Relaxed structures from a DFT study of Sb on N's site in Si3N4 (P63/m)

They can include metastable forms and reference structures, such as a clean host or a free molecule. Learned potentials proposed many of the starting structures, and made any amorphous part.

A periodic cell (N95SbSi72, charge +1, net moment 1 μB), relaxed in HSE06:
168
Lattice="0 -13.173 0 11.4082 -6.5865 0 -3.8027 6.5865 11.6245" pbc="T T T"
Si 10.413 -16.627 0.726
N 8.802 -15.512 0.724
Si 5.434 -14.685 0.725
Si 2.532 -14.345 0.728
Si 10.025 -14.143 0.719
N 5.232 -12.966 0.723
Sb 0.511 -12.173 0.728
N 8.988 -11.154 0.716
Si 7.387 -10.489 0.72
N 4.81 -8.765 0.727
N 7.609 -8.778 0.729
N -0.058 -8.645 0.722
Si 1.583 -8.094 0.725
Si 9.2 -8.103 0.729
Si 6.221 -7.754 0.732
N 1.4 -6.368 0.727
N 8.956 -6.365 0.728
N 5.136 -4.667 0.735
Si 3.583 -3.926 0.732
N 1.091 -2.173 0.729
N 3.873 -2.232 0.727
Si 7.821 -15.883 2.223
N 6.289 -15.109 2.168
N 2.595 -13.437 2.235
N 9.931 -13.312 2.194
Si 5.191 -12.025 2.18
Si 9.813 -11.576 2.179
N 3.807 -10.974 2.2
N 6.587 -10.994 2.172
Si 4.004 -9.26 2.18
N 2.399 -8.584 2.169
N 10.058 -8.535 2.176
N 6.195 -6.808 2.183
Si 8.877 -5.453 2.216
Si 1.379 -5.418 2.183
Si 5.958 -5.098 2.184
N 0.009 -4.363 2.174
N 2.779 -4.404 2.19
N 7.531 -4.398 2.177
Si 0.249 -2.649 2.18
N 10.159 -17.43 2.264
Si 2.255 -11.709 2.332
N 8.62 -15.335 3.644
Si 5.428 -14.691 3.638
Si 10.015 -14.305 3.631
N 5.235 -12.97 3.635
N 8.982 -11.158 3.627
Si 7.384 -10.489 3.627
N -0.013 -8.764 3.609
N 4.812 -8.758 3.628
N 7.606 -8.778 3.628
Si 1.585 -8.104 3.631
Si 9.203 -8.117 3.636
Si 6.221 -7.747 3.638
N 1.402 -6.38 3.625
N 9.008 -6.39 3.646
N 5.163 -4.65 3.64
Si 3.596 -3.93 3.646
N 1.045 -2.162 3.642
N 1.35 -11.215 3.73
Si -0.232 -10.476 3.658
N 3.855 -2.231 3.665
Si 2.485 -1.192 3.675
Si 5.184 -12.021 5.086
N 3.797 -10.984 5.099
N 6.577 -10.988 5.074
Si 4.01 -9.266 5.081
N 2.425 -8.558 5.076
N -1.408 -6.779 5.074
N 6.202 -6.795 5.085
Si 1.378 -5.433 5.085
Si 8.986 -5.431 5.1
Si -1.588 -5.051 5.062
Si 6.016 -5.073 5.086
N 0.004 -4.385 5.075
N 2.779 -4.415 5.092
N 7.606 -4.391 5.078
Si 0.223 -2.668 5.089
Si 7.824 -2.676 5.101
N -1.365 -1.965 5.088
N 6.247 -1.97 5.094
N 2.424 -0.218 5.114
N -1.027 2.181 5.107
Si 2.208 -11.668 5.153
N 8.637 -15.348 6.541
N 5.219 -12.971 6.537
N 8.974 -11.203 6.498
Si 7.391 -10.495 6.521
N 0.006 -8.789 6.521
N 4.827 -8.764 6.527
N 7.608 -8.78 6.54
Si 1.595 -8.109 6.532
Si 9.2 -8.106 6.54
Si -1.368 -7.743 6.52
Si 6.228 -7.74 6.535
N 1.408 -6.385 6.533
N 9.011 -6.383 6.546
N 5.18 -4.613 6.53
Si 3.593 -3.914 6.539
N 1.022 -2.176 6.548
Si 5.402 -1.523 6.543
N 1.37 -11.215 6.588
Si -0.211 -10.503 6.556
N 3.812 -2.202 6.555
Si 2.432 -1.165 6.562
Si -1.595 -5.077 7.929
Si 5.186 -12.019 7.981
N 3.804 -10.981 8.009
N 6.577 -10.987 7.97
Si 4.019 -9.265 7.972
N 2.442 -8.557 7.979
N -1.379 -6.8 7.968
N 6.191 -6.778 7.982
Si 1.381 -5.435 7.984
Si 6.016 -5.049 7.98
N -0.005 -4.396 7.981
N 2.78 -4.409 7.988
N 7.609 -4.384 7.992
Si 0.206 -2.679 7.994
Si 7.831 -2.668 7.996
N -1.379 -1.97 7.997
N 6.244 -1.965 7.997
N 2.406 -0.214 8.009
Si -2.427 1.155 7.996
Si 2.215 1.506 8.022
N -1.028 2.174 8.001
Si 7.372 -10.473 9.419
N 0.053 -8.818 9.414
N 4.816 -8.747 9.426
Si 1.625 -8.104 9.436
Si -1.317 -7.777 9.406
Si 6.21 -7.716 9.429
N 1.432 -6.383 9.436
N -2.453 -4.626 9.352
N 5.181 -4.572 9.423
Si 3.583 -3.905 9.437
N 1.009 -2.173 9.45
Si -2.219 -1.517 9.444
Si 5.402 -1.532 9.446
N 5.208 0.195 9.435
Si -0.208 2.657 9.444
N -2.756 4.425 9.442
N 7.59 -8.761 9.458
N 3.805 -2.195 9.457
Si 2.42 -1.165 9.453
N -2.403 0.207 9.454
N 1.359 1.935 9.46
Si -1.548 -5.121 10.75
N 6.356 -10.843 10.812
N -1.208 -6.85 10.846
N 3.729 -10.985 10.907
Si 4.019 -9.297 10.85
N 2.487 -8.522 10.906
N 6.127 -6.724 10.868
Si 1.388 -5.438 10.891
Si 6.01 -4.989 10.876
N 0.004 -4.387 10.879
N 2.785 -4.41 10.893
N 7.615 -4.363 10.896
Si 0.201 -2.673 10.898
N -1.404 -1.997 10.906
N 6.256 -1.949 10.907
N 2.393 -0.222 10.907
Si 5.075 1.133 10.865
Si -2.425 1.168 10.897
Si 2.156 1.487 10.913
N -1.025 2.183 10.899
Si -3.553 3.938 10.903

A periodic cell (N95SbSi72, charge +2), relaxed in HSE06:
168
Lattice="0 -13.173 0 11.4082 -6.5865 0 -3.8027 6.5865 11.6245" pbc="T T T"
N 8.694 -15.394 0.724
Si 5.935 -14.386 0.73
Si 10.052 -14.319 0.728
N 5.406 -12.783 0.718
N 8.947 -11.231 0.725
N 1.38 -11.119 0.724
Si -0.231 -10.481 0.728
Si 7.389 -10.48 0.719
N 0 -8.782 0.734
N 7.605 -8.782 0.715
N 4.814 -8.719 0.725
Si 1.587 -8.132 0.728
Si 9.185 -8.12 0.719
Si 6.243 -7.745 0.719
N 1.335 -6.418 0.724
N 9.056 -6.396 0.725
N 5.24 -4.876 0.718
Si 3.587 -4.533 0.73
N 0.762 -2.099 0.718
Si 1.886 -0.84 0.73
Sb 3.803 -2.195 0.959
N 10.404 -17.59 2.191
Si 7.955 -15.893 2.21
N 6.484 -14.986 2.227
N 9.987 -13.388 2.191
N 2.132 -13.237 2.227
Si 5.206 -11.916 2.199
Si 9.773 -11.671 2.184
Si 2.181 -11.509 2.21
N 3.8 -10.936 2.177
N 6.595 -10.921 2.204
Si 4.02 -9.214 2.184
N 9.963 -8.587 2.204
N 2.426 -8.541 2.191
N 6.258 -6.837 2.204
Si 1.272 -5.529 2.21
Si 9.024 -5.46 2.184
Si 6.091 -5.136 2.199
N 2.793 -4.708 2.227
N -0.035 -4.414 2.176
N 7.642 -4.409 2.176
Si 0.112 -2.706 2.199
N 3.803 -2.195 3.257
Si 5.477 -14.634 3.59
N 5.181 -12.939 3.609
N 8.97 -11.218 3.644
N 4.813 -8.745 3.645
N 9.033 -6.382 3.644
N 5.217 -4.603 3.609
Si 3.601 -4.012 3.59
N 1.01 -2.216 3.609
Si 2.33 -1.112 3.59
N 8.713 -15.408 3.674
Si 10.054 -14.319 3.661
N 1.382 -11.096 3.674
Si -0.232 -10.479 3.661
Si 7.405 -10.483 3.66
N 0 -8.782 3.652
N 7.606 -8.782 3.689
Si 1.586 -8.134 3.661
Si 9.178 -8.105 3.66
Si 6.233 -7.758 3.66
N 1.313 -6.428 3.674
N 2.788 -4.415 5.047
N 6.232 -1.965 5.047
N 2.388 -0.206 5.047
Si 5.179 -12.005 5.091
Si 2.209 -11.63 5.09
N 3.802 -10.973 5.087
N 6.584 -11 5.093
Si 4.011 -9.255 5.096
N 2.427 -8.556 5.113
N -1.409 -6.793 5.113
N 6.195 -6.788 5.093
Si 1.362 -5.444 5.09
Si 8.993 -5.432 5.095
Si -1.596 -5.072 5.096
Si 6.027 -5.068 5.091
N -0.003 -4.394 5.087
N 7.61 -4.392 5.087
Si 0.202 -2.685 5.091
Si 7.837 -2.684 5.09
N -1.37 -1.971 5.093
N -1.018 2.177 5.113
N 3.803 -2.195 6.416
N 8.621 -15.344 6.546
N 5.203 -12.971 6.526
N 1.373 -11.207 6.546
N 8.979 -11.209 6.542
Si 7.396 -10.499 6.544
N 4.817 -8.758 6.542
Si 9.197 -8.105 6.544
Si 6.224 -7.742 6.544
N 1.414 -6.38 6.546
N 9.021 -6.379 6.542
N 5.179 -4.607 6.526
Si 3.594 -3.915 6.508
N 1.026 -2.181 6.526
Si 5.396 -1.516 6.508
Si 2.418 -1.155 6.508
Si -0.21 -10.501 6.564
N 0 -8.782 6.612
N 7.605 -8.782 6.551
Si 1.594 -8.104 6.564
Si -1.384 -7.74 6.564
Si 5.186 -12.019 7.982
N 3.803 -10.98 7.987
N 6.586 -11.006 7.986
Si 4.021 -9.267 7.992
N 2.42 -8.556 8.028
N -1.405 -6.799 8.028
N 6.189 -6.787 7.986
Si 1.381 -5.422 7.983
Si -1.59 -5.057 7.992
Si 6.012 -5.067 7.982
N 0.003 -4.389 7.987
N 2.784 -4.405 7.96
N 7.602 -4.389 7.987
Si 0.211 -2.672 7.982
Si 7.808 -2.679 7.983
N -1.367 -1.966 7.986
N 6.226 -1.973 7.96
N 2.399 -0.208 7.96
Si -2.431 1.152 7.992
Si 2.219 1.516 7.983
N -1.015 2.183 8.028
N 3.803 -2.195 9.346
Si 7.38 -10.484 9.431
N 4.891 -8.812 9.414
Si 6.244 -7.735 9.431
N 5.168 -4.625 9.43
N -2.419 -4.531 9.414
Si 3.604 -3.895 9.4
N 1.015 -2.163 9.43
Si -2.216 -1.54 9.43
Si 5.374 -1.517 9.4
Si 2.43 -1.173 9.401
N -2.471 0.171 9.414
N 5.224 0.203 9.429
N 7.605 -8.782 9.451
Si 1.625 -8.072 9.486
Si -1.427 -7.729 9.486
N 1.393 -6.356 9.458
N 1.404 1.973 9.458
Si -0.198 2.629 9.486
N -2.797 4.385 9.458
N 0 -8.782 9.719
Si 5.218 -12.046 10.891
N 3.836 -10.999 10.898
N 6.6 -11.007 10.895
Si 4.128 -9.306 10.872
N 2.626 -8.438 10.865
N 6.181 -6.798 10.895
N -1.611 -6.68 10.865
Si 1.407 -5.334 10.862
Si 5.973 -5.082 10.891
Si -1.609 -4.945 10.872
N 0.002 -4.351 10.898
N 7.57 -4.409 10.898
N 2.794 -4.331 10.856
Si 7.719 -2.701 10.862
Si 0.218 -2.631 10.891
N -1.373 -1.954 10.895
N 6.157 -2.001 10.856
N 2.458 -0.253 10.857
Si -2.518 1.079 10.872
Si 2.282 1.449 10.862
N -1.015 1.945 10.865

A periodic cell (N95SbSi72, charge +3, net moment 1 μB), relaxed in HSE06:
168
Lattice="0 -13.173 0 11.4082 -6.5865 0 -3.8027 6.5865 11.6245" pbc="T T T"
Si 11.168 -17.085 0.728
N 8.621 -15.346 0.727
Si 5.428 -14.671 0.727
Si 10.026 -14.333 0.731
N 5.192 -12.963 0.725
N 1.35 -11.216 0.717
N 9.019 -11.159 0.715
Si 7.401 -10.52 0.725
N -0.009 -8.795 0.725
N 4.818 -8.761 0.731
N 7.597 -8.792 0.709
Si 1.601 -8.187 0.749
Si 6.202 -7.736 0.729
N 8.939 -6.345 0.723
N 5.121 -4.659 0.72
N 1.077 -2.187 0.669
N 3.831 -2.194 0.721
Si 2.528 -14.27 0.75
Si 9.125 -8.075 0.834
N 1.48 -6.45 0.758
Si 3.603 -3.889 0.787
N 0.018 -4.402 2.139
N 10.376 -17.591 2.179
Si 7.813 -15.839 2.184
N 6.232 -15.137 2.174
N 2.382 -13.366 2.184
N 10.007 -13.376 2.173
Si 5.184 -12.015 2.18
Si 9.824 -11.656 2.179
Si 2.204 -11.631 2.186
N 3.802 -10.981 2.171
N 6.598 -11.007 2.171
Si 4.022 -9.271 2.192
N 2.425 -8.605 2.199
N 10.054 -8.537 2.203
N 6.201 -6.796 2.179
Si 1.392 -5.458 2.197
Si 8.96 -5.403 2.211
Si 5.994 -5.078 2.19
N 2.763 -4.39 2.19
N 7.576 -4.381 2.176
Si 0.214 -2.696 2.184
N 8.628 -15.352 3.631
Si 5.394 -14.686 3.624
Si 10.027 -14.328 3.632
N 5.205 -12.966 3.625
N 1.363 -11.206 3.634
N 8.993 -11.193 3.623
Si -0.219 -10.497 3.635
Si 7.401 -10.501 3.629
N -0.004 -8.784 3.632
N 4.828 -8.767 3.638
N 7.614 -8.782 3.62
Si 1.591 -8.124 3.644
Si 6.226 -7.745 3.64
N 1.42 -6.392 3.639
N 9.004 -6.379 3.637
N 5.164 -4.621 3.636
N 1.022 -2.181 3.618
N 3.802 -2.191 3.625
Si 2.421 -1.152 3.643
Si 9.198 -8.101 3.669
Si 3.588 -3.904 3.655
Si 5.178 -12.012 5.072
Si 2.205 -11.652 5.087
N 3.796 -10.977 5.087
N 6.587 -10.999 5.076
Si 4.014 -9.262 5.09
N 2.426 -8.565 5.094
N -1.415 -6.791 5.082
N 6.2 -6.792 5.088
Si 1.383 -5.436 5.091
Si 8.981 -5.433 5.094
Si -1.591 -5.065 5.081
Si 6.012 -5.07 5.089
N 0.003 -4.395 5.073
N 2.782 -4.407 5.098
N 7.603 -4.391 5.098
Si 0.218 -2.681 5.085
Si 7.819 -2.677 5.083
N -1.364 -1.972 5.096
N 6.237 -1.967 5.067
N 2.389 -0.205 5.088
N -1.031 2.18 5.084
N 5.201 -12.962 6.529
N 1.356 -11.21 6.542
N 8.976 -11.202 6.533
Si -0.219 -10.49 6.522
Si 7.39 -10.499 6.527
N 4.824 -8.763 6.543
N 7.603 -8.785 6.539
Si 1.591 -8.104 6.537
Si 9.198 -8.124 6.542
Si -1.383 -7.739 6.526
Si 6.225 -7.742 6.538
N 1.406 -6.382 6.541
N 9.022 -6.393 6.542
N 5.188 -4.609 6.548
Si 3.598 -3.913 6.545
N 1.03 -2.184 6.536
N 3.812 -2.194 6.549
Si 5.396 -1.51 6.498
Si 2.425 -1.157 6.537
N 8.624 -15.352 6.551
N -0.005 -8.778 6.55
Si 5.157 -11.987 7.956
N 3.773 -10.967 8
N 6.576 -11.005 7.985
Si 4.009 -9.251 7.988
N 2.427 -8.552 7.992
N -1.422 -6.78 7.985
N 6.205 -6.789 7.998
Si 1.382 -5.431 7.986
Si 6.02 -5.07 7.992
Si -1.597 -5.045 7.982
N 0.001 -4.396 7.996
N 2.795 -4.42 8
N 7.622 -4.401 8.034
Si 0.222 -2.686 7.983
Si 7.818 -2.696 7.985
N -1.375 -2.018 7.982
N 6.25 -1.95 7.964
N 2.398 -0.209 7.995
Si -2.413 1.13 7.983
Si 2.191 1.51 7.985
N -1.042 2.197 7.989
Si 5.322 -1.487 9.334
Si 7.366 -10.498 9.438
N 4.818 -8.759 9.444
N 7.597 -8.795 9.446
Si 1.625 -8.085 9.439
Si -1.275 -7.684 9.419
Si 6.223 -7.747 9.44
N 1.39 -6.377 9.443
Si 3.598 -3.933 9.447
N 1.017 -2.175 9.444
Si -2.201 -1.601 9.431
Si 2.4 -1.149 9.446
N -2.323 0.136 9.421
N 5.135 0.242 9.444
Si -0.2 2.697 9.39
N 0.028 -8.781 9.452
N -2.451 -4.629 9.451
N 5.216 -4.573 9.456
N 3.795 -2.205 9.461
N 1.318 1.927 9.456
N -2.728 4.4 9.502
Si 5.07 -11.947 10.896
N 6.528 -10.99 10.895
N 3.726 -10.931 10.899
Si 4.006 -9.224 10.898
N 2.432 -8.525 10.896
N -1.36 -6.771 10.897
N 6.214 -6.796 10.898
Si 1.384 -5.432 10.896
Si 6.017 -5.079 10.898
Si -1.576 -5.017 10.897
N 7.665 -4.515 10.899
N 0.014 -4.384 10.897
N 2.8 -4.43 10.898
Si 0.222 -2.675 10.9
N -1.383 -2.022 10.902
Sb 7.29 -0.711 10.895
N 2.394 -0.203 10.9
Si -2.447 0.931 10.902
Si 2.17 1.511 10.9
N -1.202 2.336 10.9
Si -2.705 3.368 10.898

A periodic cell (N95SbSi72, charge -4), relaxed in HSE06:
168
Lattice="0 -13.173 0 11.4082 -6.5865 0 -3.8027 6.5865 11.6245" pbc="T T T"
Si 2.409 -14.262 0.573
N 8.592 -15.355 0.72
Si 9.99 -14.329 0.709
Si -0.192 -10.47 0.722
Si 7.319 -10.525 0.707
N -0.023 -8.753 0.722
N 4.786 -8.686 0.741
Si 9.145 -8.171 0.749
Si 1.587 -8.11 0.733
Si 6.21 -7.724 0.744
N 9.01 -6.409 0.721
N 5.151 -4.619 0.73
Si 3.546 -3.883 0.726
N 3.798 -2.195 0.732
Si 5.388 -14.704 0.752
N 5.446 -12.991 0.827
N 8.907 -11.246 0.753
N 1.422 -11.037 0.758
N 7.541 -8.791 0.796
N 1.417 -6.392 0.753
N 1.103 -2.386 0.755
Si 2.225 -11.67 2.139
N 10.392 -17.591 2.166
Si 7.801 -15.868 2.176
N 6.208 -15.21 2.21
N 2.319 -13.394 2.167
N 9.971 -13.393 2.161
Si 5.232 -12.035 2.21
Si 9.783 -11.667 2.174
N 3.831 -11.002 2.179
N 6.566 -10.946 2.226
Si 4.014 -9.278 2.171
N 2.432 -8.558 2.192
N 10.036 -8.578 2.19
N 6.191 -6.774 2.201
Si 1.367 -5.44 2.193
Si 8.993 -5.447 2.163
Si 5.999 -5.053 2.181
N -0.033 -4.435 2.238
N 2.787 -4.443 2.199
N 7.606 -4.412 2.165
Si 0.232 -2.722 2.161
N 8.618 -15.368 3.607
Si 10.015 -14.345 3.599
N 1.395 -11.199 3.624
N 8.967 -11.196 3.632
Si -0.193 -10.511 3.616
Si 7.394 -10.474 3.646
N -0.001 -8.792 3.612
N 4.821 -8.76 3.635
Si 1.593 -8.114 3.636
Si 9.217 -8.109 3.634
Si 6.223 -7.733 3.642
N 9.029 -6.382 3.625
N 5.174 -4.609 3.643
Si 3.584 -3.906 3.637
N 1.011 -2.201 3.642
N 3.785 -2.192 3.635
Si 2.391 -1.155 3.595
Si 5.383 -14.71 3.653
N 5.24 -12.979 3.671
N 7.613 -8.76 3.669
N 1.42 -6.39 3.651
N -1.404 -6.787 5.012
Si 5.2 -12.026 5.111
Si 2.22 -11.657 5.072
N 3.816 -10.981 5.095
N 6.586 -10.98 5.102
Si 4.017 -9.263 5.087
N 2.43 -8.567 5.088
N 6.184 -6.784 5.093
Si 1.397 -5.431 5.1
Si 8.987 -5.425 5.075
Si -1.583 -5.069 5.065
Si 6.018 -5.052 5.095
N 0.011 -4.394 5.098
N 2.796 -4.401 5.101
N 7.608 -4.395 5.058
Si 0.224 -2.677 5.093
Si 7.817 -2.67 5.091
N -1.363 -1.965 5.09
N 6.221 -1.989 5.096
N 2.406 -0.205 5.068
N -1.002 2.159 5.07
N 8.614 -15.332 6.479
N 1.384 -11.198 6.527
N 9 -11.16 6.5
Si -0.21 -10.492 6.528
Si 7.409 -10.491 6.547
N -0.003 -8.78 6.497
N 4.815 -8.747 6.542
Si 1.583 -8.102 6.54
Si 9.203 -8.093 6.534
Si -1.407 -7.735 6.476
N 1.463 -6.377 6.539
N 9.004 -6.376 6.52
N 5.197 -4.598 6.547
N 1.043 -2.143 6.528
Si 2.46 -1.143 6.527
N 5.24 -12.972 6.561
N 7.604 -8.768 6.551
Si 6.223 -7.722 6.553
Si 3.61 -3.898 6.562
N 3.839 -2.183 6.551
Si 5.459 -1.537 6.594
N -1.247 -6.684 7.817
Si 5.189 -12.029 8.016
N 3.812 -10.97 7.989
N 6.595 -10.996 7.999
Si 3.993 -9.253 7.99
N 2.401 -8.577 7.992
N 6.187 -6.763 7.99
Si 1.402 -5.426 8.01
Si -1.526 -4.988 7.955
Si 6.054 -5.008 8.015
N 2.797 -4.398 7.994
N 7.65 -4.372 7.99
N 0.066 -4.329 7.958
Si 0.239 -2.622 7.994
N 6.292 -1.977 8.045
N -1.345 -1.905 7.969
N 2.428 -0.183 7.973
Si -2.427 1.155 7.988
Si 2.217 1.532 7.986
N -0.989 2.13 7.974
Si 8.02 -2.604 8.254
Si -1.567 -7.891 9.088
N -2.292 -4.301 9.341
Si 7.44 -10.458 9.425
N -0.049 -8.798 9.406
N 4.795 -8.75 9.434
N 7.579 -8.738 9.436
Si 1.53 -8.096 9.444
Si 6.193 -7.717 9.439
N 1.449 -6.383 9.426
N 5.153 -4.63 9.45
N 3.785 -2.205 9.434
N 1.01 -2.051 9.429
Si -2.216 -1.523 9.433
Si 2.459 -1.124 9.44
N -2.4 0.202 9.436
N 1.376 1.963 9.444
Si -0.22 2.666 9.439
Si 3.543 -3.935 9.502
Si 5.407 -1.577 9.486
N 5.126 0.185 9.461
Sb -3.298 -6.812 10.416
N -0.005 -4.216 10.847
Si 7.761 -2.743 10.815
Si 5.185 -12.023 10.898
N 3.801 -10.973 10.902
N 6.571 -10.935 10.885
Si 3.982 -9.253 10.887
N 2.388 -8.587 10.891
N 6.12 -6.807 10.894
Si 5.963 -5.071 10.922
Si -1.565 -5.048 10.887
N 2.697 -4.422 10.912
Si 0.216 -2.574 10.881
N -1.376 -1.882 10.898
N 2.407 -0.189 10.912
Si -2.451 1.129 10.909
Si 2.204 1.531 10.908
N -1.031 2.145 10.885
Si 1.037 -5.587 10.977
N 7.556 -4.505 11.002
N 6.026 -2.236 10.972
N -0.582 -6.443 11.22

A periodic cell (N95SbSi72, charge -3, net moment 1 μB), relaxed in HSE06:
168
Lattice="0 -13.173 0 11.4082 -6.5865 0 -3.8027 6.5865 11.6245" pbc="T T T"
Sb 10.936 -6.812 0.038
Si 11.127 -17.055 0.713
N 8.624 -15.328 0.72
Si 5.428 -14.694 0.724
Si 10.019 -14.264 0.68
N 5.232 -12.966 0.726
N 8.964 -11.207 0.743
N 1.391 -11.108 0.717
Si 7.418 -10.458 0.725
N 4.802 -8.763 0.728
N -0.013 -8.748 0.742
Si 1.587 -8.143 0.741
Si 6.201 -7.733 0.731
N 1.502 -6.421 0.75
N 5.191 -4.61 0.727
Si 3.608 -3.912 0.734
N 3.836 -2.198 0.735
Si 2.436 -1.191 0.741
N 7.588 -8.741 0.754
N 1.121 -2.345 0.783
Si 9.083 -7.863 1.138
Si 8.982 -5.639 2.044
N 10.326 -17.555 2.179
Si 7.852 -15.914 2.164
N 6.256 -15.164 2.173
N 2.39 -13.379 2.178
N 9.991 -13.382 2.183
Si 5.194 -12.012 2.17
Si 9.806 -11.658 2.171
Si 2.191 -11.644 2.165
N 3.799 -10.99 2.174
N 6.581 -10.974 2.176
Si 4.01 -9.274 2.183
N 2.424 -8.59 2.201
N 6.126 -6.796 2.188
Si 1.407 -5.464 2.181
Si 6.023 -5.066 2.179
N 0.016 -4.458 2.208
N 7.612 -4.45 2.186
N 2.809 -4.437 2.189
Si 0.208 -2.746 2.218
N 9.997 -8.776 2.377
N 8.624 -15.365 3.631
Si 5.409 -14.701 3.612
Si 10.02 -14.339 3.619
N 5.221 -12.97 3.616
N 1.352 -11.211 3.625
N 8.955 -11.249 3.645
Si -0.255 -10.51 3.613
Si 7.398 -10.493 3.629
N -0.005 -8.79 3.645
N 4.816 -8.772 3.635
Si 1.584 -8.129 3.642
Si 6.219 -7.743 3.633
N 1.431 -6.403 3.644
N 5.182 -4.607 3.635
Si 3.597 -3.912 3.632
N 3.807 -2.192 3.624
Si 2.415 -1.162 3.632
N 7.596 -8.778 3.67
Si 9.204 -8.102 3.726
N 9.067 -6.383 3.731
N 1.033 -2.203 3.664
Si 5.179 -12.017 5.069
Si 2.196 -11.653 5.073
N 3.792 -10.982 5.064
N 6.575 -10.992 5.077
Si 4.012 -9.269 5.085
N 2.425 -8.569 5.096
N -1.408 -6.808 5.086
N 6.186 -6.792 5.081
Si 1.378 -5.438 5.08
Si 8.997 -5.427 5.118
Si -1.603 -5.084 5.085
Si 6.017 -5.065 5.079
N -0.008 -4.404 5.096
N 2.776 -4.409 5.078
N 7.603 -4.391 5.113
Si 0.207 -2.685 5.109
Si 7.817 -2.679 5.085
N 6.234 -1.965 5.068
N 2.381 -0.206 5.084
N -1.021 2.199 5.106
N -1.369 -1.987 5.173
N 8.62 -15.352 6.54
N 5.202 -12.957 6.509
N 1.375 -11.196 6.533
N 8.965 -11.225 6.539
Si -0.212 -10.491 6.545
Si 7.385 -10.502 6.531
N 4.826 -8.761 6.526
N 7.612 -8.788 6.537
Si 1.592 -8.109 6.544
Si -1.39 -7.748 6.544
Si 6.235 -7.746 6.533
N 1.406 -6.385 6.534
N 5.159 -4.621 6.514
Si 3.583 -3.902 6.529
N 3.804 -2.188 6.517
Si 5.4 -1.504 6.523
Si 2.422 -1.154 6.541
N 0.002 -8.776 6.555
Si 9.198 -8.095 6.587
N 9.017 -6.37 6.587
N 1.03 -2.188 6.554
N 6.233 -1.941 7.947
Si 5.174 -12.041 7.997
N 3.808 -10.966 7.963
N 6.575 -10.987 7.978
Si 4.031 -9.251 7.991
N 2.438 -8.549 7.987
N -1.401 -6.789 7.996
N 6.223 -6.792 7.958
Si 1.364 -5.429 7.982
Si -1.613 -5.067 8
Si 5.984 -5.086 7.97
N -0.018 -4.393 7.995
N 2.739 -4.39 7.96
N 7.579 -4.393 8.017
Si 0.217 -2.678 8.005
Si 7.799 -2.672 8.009
N -1.363 -1.98 8.016
N 2.374 -0.199 7.984
Si -2.429 1.172 8.026
Si 2.221 1.53 7.985
N -1.017 2.187 7.997
Si 7.374 -10.412 9.418
N 0.033 -8.777 9.449
N 4.822 -8.7 9.422
N 7.622 -8.71 9.396
Si 1.617 -8.096 9.447
Si -1.356 -7.75 9.448
N 1.424 -6.369 9.438
N 5.061 -4.762 9.362
N -2.453 -4.604 9.448
Si 3.565 -3.929 9.421
N 3.77 -2.217 9.409
Si 2.435 -1.148 9.445
N 5.129 0.168 9.409
N 1.378 1.973 9.427
Si -0.199 2.681 9.446
N -2.7 4.356 9.412
Si 6.228 -7.66 9.47
N 1.015 -2.166 9.453
Si 5.404 -1.614 9.479
Si -2.195 -1.507 9.456
N -2.318 0.208 9.456
N 6.141 -2.735 10.569
N 3.776 -10.94 10.822
N 6.481 -10.713 10.823
Si 6.044 -4.721 10.836
Si 5.209 -11.984 10.941
Si 4.045 -9.249 10.879
N 2.451 -8.53 10.892
N -1.338 -6.796 10.91
N 6.211 -6.694 10.89
Si 1.39 -5.426 10.899
Si -1.601 -5.056 10.9
N 7.742 -4.451 10.941
N 0.001 -4.395 10.889
N 2.77 -4.382 10.903
Si 0.208 -2.679 10.898
Si 7.825 -2.709 10.864
N -1.377 -1.988 10.904
N 2.376 -0.195 10.902
Si -2.348 1.112 10.927
Si 2.219 1.54 10.888
N -0.955 2.15 10.903
